Relaxed structures from a DFT study of the reaction Cl(g) + H* → HCl(g) (abstraction by a radical) at a surface C atom at a step's edge on H-covered 4H-SiC(0001) with bilayer steps

They can include metastable forms and reference structures, such as a clean host or a free molecule. Learned potentials proposed many of the starting structures, and made any amorphous part.

A slab (C80ClH64Si80, net moment 1 μB), relaxed in r2SCAN+rVV10 with the first 96 atoms held:
225
Lattice="12.2996 0 0 0 21.3035 0 0 0 20" pbc="T T F"
H 0 1.775 6
H 3.075 1.775 6
H 6.15 1.775 6
H 9.225 1.775 6
H 1.537 4.438 6
H 4.612 4.438 6
H 7.687 4.438 6
H 10.762 4.438 6
H 0 7.101 6
H 3.075 7.101 6
H 6.15 7.101 6
H 9.225 7.101 6
H 1.537 9.764 6
H 4.612 9.764 6
H 7.687 9.764 6
H 10.762 9.764 6
H 0 12.427 6
H 3.075 12.427 6
H 6.15 12.427 6
H 9.225 12.427 6
H 1.537 15.09 6
H 4.612 15.09 6
H 7.687 15.09 6
H 10.762 15.09 6
H 0 17.753 6
H 3.075 17.753 6
H 6.15 17.753 6
H 9.225 17.753 6
H 1.537 20.416 6
H 4.612 20.416 6
H 7.687 20.416 6
H 10.762 20.416 6
C 0 1.775 7.08
C 3.075 1.775 7.08
C 6.15 1.775 7.08
C 9.225 1.775 7.08
C 1.537 4.438 7.08
C 4.612 4.438 7.08
C 7.687 4.438 7.08
C 10.762 4.438 7.08
C 0 7.101 7.08
C 3.075 7.101 7.08
C 6.15 7.101 7.08
C 9.225 7.101 7.08
C 1.537 9.764 7.08
C 4.612 9.764 7.08
C 7.687 9.764 7.08
C 10.762 9.764 7.08
C 0 12.427 7.08
C 3.075 12.427 7.08
C 6.15 12.427 7.08
C 9.225 12.427 7.08
C 1.537 15.09 7.08
C 4.612 15.09 7.08
C 7.687 15.09 7.08
C 10.762 15.09 7.08
C 0 17.753 7.08
C 3.075 17.753 7.08
C 6.15 17.753 7.08
C 9.225 17.753 7.08
C 1.537 20.416 7.08
C 4.612 20.416 7.08
C 7.687 20.416 7.08
C 10.762 20.416 7.08
Si 0 0 7.707
Si 3.075 0 7.707
Si 6.15 0 7.707
Si 9.225 0 7.707
Si 1.537 2.663 7.707
Si 4.612 2.663 7.707
Si 7.687 2.663 7.707
Si 10.762 2.663 7.707
Si 0 5.326 7.707
Si 3.075 5.326 7.707
Si 6.15 5.326 7.707
Si 9.225 5.326 7.707
Si 1.537 7.989 7.707
Si 4.612 7.989 7.707
Si 7.687 7.989 7.707
Si 10.762 7.989 7.707
Si 0 10.652 7.707
Si 3.075 10.652 7.707
Si 6.15 10.652 7.707
Si 9.225 10.652 7.707
Si 1.537 13.315 7.707
Si 4.612 13.315 7.707
Si 7.687 13.315 7.707
Si 10.762 13.315 7.707
Si 0 15.978 7.707
Si 3.075 15.978 7.707
Si 6.15 15.978 7.707
Si 9.225 15.978 7.707
Si 1.537 18.641 7.707
Si 4.612 18.641 7.707
Si 7.687 18.641 7.707
Si 10.762 18.641 7.707
C 0 0.006 9.545
C 3.074 0.004 9.546
C 6.15 0.004 9.546
C 9.225 0.004 9.546
C 1.538 2.65 9.579
C 4.612 2.647 9.579
C 7.688 2.647 9.579
C 10.762 2.65 9.579
C 0 5.297 9.601
C 3.077 5.298 9.603
C 6.15 5.29 9.598
C 9.223 5.298 9.603
C 1.539 7.968 9.604
C 4.612 7.975 9.606
C 7.687 7.975 9.606
C 10.761 7.968 9.604
C 0 10.642 9.612
C 3.075 10.645 9.609
C 6.15 10.647 9.604
C 9.225 10.645 9.609
C 1.536 13.322 9.593
C 4.612 13.321 9.594
C 7.688 13.321 9.594
C 10.764 13.322 9.593
C 0 15.995 9.6
C 3.075 15.994 9.6
C 6.15 15.994 9.6
C 9.225 15.994 9.6
C 1.537 18.676 9.649
C 4.612 18.676 9.649
C 7.687 18.676 9.649
C 10.763 18.676 9.649
Si 0 1.756 10.172
Si 3.074 1.754 10.172
Si 6.15 1.754 10.173
Si 9.226 1.754 10.172
Si 1.538 4.401 10.231
Si 4.611 4.397 10.234
Si 7.689 4.397 10.234
Si 10.762 4.401 10.231
Si 0 7.066 10.235
Si 3.077 7.068 10.238
Si 6.15 7.078 10.219
Si 9.222 7.068 10.238
Si 1.539 9.743 10.248
Si 10.76 9.743 10.248
Si 4.618 9.752 10.245
Si 7.682 9.752 10.245
Si 0 12.428 10.206
Si 3.072 12.432 10.202
Si 6.15 12.431 10.206
Si 9.227 12.432 10.202
Si 1.537 15.101 10.214
Si 4.612 15.101 10.215
Si 7.687 15.101 10.215
Si 10.763 15.101 10.214
Si 0 17.771 10.244
Si 3.075 17.771 10.245
Si 6.15 17.771 10.245
Si 9.225 17.771 10.245
Si 1.536 20.495 10.256
Si 4.612 20.494 10.256
Si 7.688 20.494 10.256
Si 10.763 20.495 10.256
H 0 12.465 11.698
H 3.063 12.48 11.694
H 6.15 12.459 11.696
H 9.237 12.48 11.694
H 1.537 15.091 11.704
H 4.613 15.092 11.705
H 7.687 15.092 11.705
H 10.763 15.091 11.704
H 0 17.735 11.736
H 3.074 17.736 11.736
H 6.15 17.736 11.736
H 9.225 17.736 11.736
C 0 1.587 12.048
C 3.072 1.578 12.047
C 6.15 1.58 12.049
C 9.228 1.578 12.047
C 6.15 6.781 12.044
C 1.538 4.295 12.119
C 4.603 4.271 12.122
C 7.697 4.271 12.122
C 10.761 4.295 12.119
C 0 6.992 12.122
C 3.081 6.999 12.126
C 9.218 6.999 12.126
C 1.542 9.63 12.126
C 10.757 9.63 12.126
C 4.566 9.76 12.126
C 7.733 9.76 12.126
Si 1.534 0.513 12.346
Si 4.611 0.512 12.347
Si 7.689 0.512 12.347
Si 10.766 0.513 12.346
H 4.274 10.793 12.377
H 8.026 10.793 12.377
H 1.541 10.645 12.548
H 10.759 10.645 12.548
Si 3.066 3.348 12.723
Si 9.234 3.348 12.723
Si 0 3.365 12.72
Si 6.15 3.353 12.723
Si 1.538 6.089 12.737
Si 4.593 6.065 12.748
Si 7.706 6.065 12.748
Si 10.762 6.089 12.737
Si 0 8.768 12.754
Si 3.092 8.775 12.761
Si 9.208 8.775 12.761
Si 6.15 9.571 13.101
H 1.532 21.195 13.697
H 4.611 21.194 13.697
H 7.689 21.194 13.697
H 10.768 21.195 13.697
H 6.15 8.379 13.981
H 3.063 3.336 14.213
H 6.15 3.343 14.213
H 9.237 3.336 14.213
H 0 3.351 14.21
H 1.538 6.095 14.228
H 4.61 6.084 14.237
H 7.689 6.084 14.237
H 10.762 6.096 14.228
H 0 8.767 14.244
H 3.101 8.769 14.25
H 9.199 8.769 14.25
Cl 6.15 11.126 14.491

A slab (C80ClH64Si80, net moment 1 μB), relaxed in r2SCAN+rVV10 with the first 96 atoms held:
225
Lattice="12.2996 0 0 0 21.3035 0 0 0 20" pbc="T T F"
H 0 1.775 6
H 3.075 1.775 6
H 6.15 1.775 6
H 9.225 1.775 6
H 1.537 4.438 6
H 4.612 4.438 6
H 7.687 4.438 6
H 10.762 4.438 6
H 0 7.101 6
H 3.075 7.101 6
H 6.15 7.101 6
H 9.225 7.101 6
H 1.537 9.764 6
H 4.612 9.764 6
H 7.687 9.764 6
H 10.762 9.764 6
H 0 12.427 6
H 3.075 12.427 6
H 6.15 12.427 6
H 9.225 12.427 6
H 1.537 15.09 6
H 4.612 15.09 6
H 7.687 15.09 6
H 10.762 15.09 6
H 0 17.753 6
H 3.075 17.753 6
H 6.15 17.753 6
H 9.225 17.753 6
H 1.537 20.416 6
H 4.612 20.416 6
H 7.687 20.416 6
H 10.762 20.416 6
C 0 1.775 7.08
C 3.075 1.775 7.08
C 6.15 1.775 7.08
C 9.225 1.775 7.08
C 1.537 4.438 7.08
C 4.612 4.438 7.08
C 7.687 4.438 7.08
C 10.762 4.438 7.08
C 0 7.101 7.08
C 3.075 7.101 7.08
C 6.15 7.101 7.08
C 9.225 7.101 7.08
C 1.537 9.764 7.08
C 4.612 9.764 7.08
C 7.687 9.764 7.08
C 10.762 9.764 7.08
C 0 12.427 7.08
C 3.075 12.427 7.08
C 6.15 12.427 7.08
C 9.225 12.427 7.08
C 1.537 15.09 7.08
C 4.612 15.09 7.08
C 7.687 15.09 7.08
C 10.762 15.09 7.08
C 0 17.753 7.08
C 3.075 17.753 7.08
C 6.15 17.753 7.08
C 9.225 17.753 7.08
C 1.537 20.416 7.08
C 4.612 20.416 7.08
C 7.687 20.416 7.08
C 10.762 20.416 7.08
Si 0 0 7.707
Si 3.075 0 7.707
Si 6.15 0 7.707
Si 9.225 0 7.707
Si 1.537 2.663 7.707
Si 4.612 2.663 7.707
Si 7.687 2.663 7.707
Si 10.762 2.663 7.707
Si 0 5.326 7.707
Si 3.075 5.326 7.707
Si 6.15 5.326 7.707
Si 9.225 5.326 7.707
Si 1.537 7.989 7.707
Si 4.612 7.989 7.707
Si 7.687 7.989 7.707
Si 10.762 7.989 7.707
Si 0 10.652 7.707
Si 3.075 10.652 7.707
Si 6.15 10.652 7.707
Si 9.225 10.652 7.707
Si 1.537 13.315 7.707
Si 4.612 13.315 7.707
Si 7.687 13.315 7.707
Si 10.762 13.315 7.707
Si 0 15.978 7.707
Si 3.075 15.978 7.707
Si 6.15 15.978 7.707
Si 9.225 15.978 7.707
Si 1.537 18.641 7.707
Si 4.612 18.641 7.707
Si 7.687 18.641 7.707
Si 10.762 18.641 7.707
C 0 0.007 9.546
C 3.075 0.007 9.546
C 6.15 0.007 9.546
C 9.225 0.006 9.546
C 1.538 2.65 9.578
C 4.612 2.65 9.578
C 7.687 2.65 9.578
C 10.762 2.65 9.578
C 0 5.297 9.601
C 3.075 5.298 9.601
C 6.15 5.297 9.601
C 9.225 5.298 9.601
C 1.537 7.969 9.602
C 4.613 7.969 9.602
C 7.687 7.969 9.602
C 10.762 7.969 9.602
C 0 10.645 9.609
C 3.075 10.636 9.613
C 6.15 10.645 9.609
C 9.225 10.644 9.608
C 1.531 13.325 9.601
C 4.619 13.325 9.601
C 7.687 13.321 9.595
C 10.762 13.321 9.595
C 0 15.995 9.599
C 3.075 15.995 9.6
C 6.15 15.995 9.599
C 9.225 15.994 9.6
C 1.537 18.677 9.649
C 4.613 18.677 9.649
C 7.688 18.677 9.649
C 10.762 18.677 9.649
Si 0 1.757 10.172
Si 3.075 1.757 10.172
Si 6.15 1.757 10.172
Si 9.225 1.757 10.172
Si 1.538 4.401 10.23
Si 4.612 4.401 10.23
Si 7.687 4.401 10.23
Si 10.762 4.401 10.23
Si 0 7.066 10.235
Si 3.075 7.067 10.236
Si 6.15 7.066 10.235
Si 9.225 7.066 10.235
Si 7.688 9.743 10.246
Si 10.761 9.743 10.246
Si 3.075 12.426 10.154
Si 6.156 12.425 10.213
Si 9.225 12.428 10.207
Si 12.293 12.425 10.213
Si 1.536 15.109 10.221
Si 4.613 15.109 10.221
Si 7.688 15.101 10.215
Si 10.762 15.101 10.215
Si 0 17.773 10.245
Si 3.075 17.774 10.245
Si 6.15 17.773 10.245
Si 9.225 17.772 10.245
Si 1.532 9.74 10.25
Si 4.618 9.74 10.25
Si 1.537 20.498 10.258
Si 4.612 20.498 10.258
Si 7.687 20.497 10.258
Si 10.762 20.497 10.258
H 6.153 12.462 11.703
H 9.225 12.463 11.698
H 12.297 12.462 11.703
H 1.535 15.098 11.709
H 4.614 15.099 11.709
H 7.687 15.093 11.705
H 10.763 15.093 11.705
H 0 17.735 11.736
H 3.075 17.735 11.736
H 6.15 17.735 11.736
H 9.225 17.735 11.736
C 0 1.588 12.048
C 3.075 1.588 12.048
C 6.15 1.588 12.048
C 9.225 1.588 12.048
C 1.538 4.295 12.117
C 4.612 4.295 12.117
C 7.687 4.294 12.117
C 10.762 4.294 12.117
C 0 6.992 12.121
C 3.075 6.994 12.122
C 6.15 6.992 12.121
C 9.225 6.993 12.121
C 1.536 9.635 12.12
C 4.614 9.635 12.12
C 7.687 9.636 12.12
C 10.762 9.636 12.12
Si 1.538 0.521 12.348
Si 4.612 0.521 12.348
Si 7.687 0.521 12.348
Si 10.762 0.52 12.348
H 3.077 12.616 12.257
H 7.686 10.65 12.545
H 10.764 10.65 12.545
H 1.538 10.646 12.553
H 4.612 10.646 12.553
Si 0 3.365 12.719
Si 3.075 3.365 12.719
Si 6.15 3.365 12.719
Si 9.225 3.364 12.719
Si 1.538 6.087 12.735
Si 4.612 6.087 12.735
Si 7.687 6.086 12.735
Si 10.762 6.086 12.735
Si 0 8.77 12.753
Si 3.075 8.774 12.756
Si 6.15 8.769 12.753
Si 9.225 8.77 12.751
Cl 3.079 12.755 13.62
H 1.538 21.202 13.698
H 4.612 21.203 13.698
H 7.687 21.202 13.698
H 10.762 21.202 13.698
H 0 3.352 14.209
H 3.075 3.352 14.209
H 6.15 3.352 14.209
H 9.225 3.352 14.209
H 1.537 6.094 14.226
H 4.613 6.094 14.226
H 7.688 6.094 14.226
H 10.762 6.094 14.226
H 3.075 8.771 14.244
H 6.151 8.77 14.242
H 9.225 8.772 14.241
H 12.298 8.77 14.242
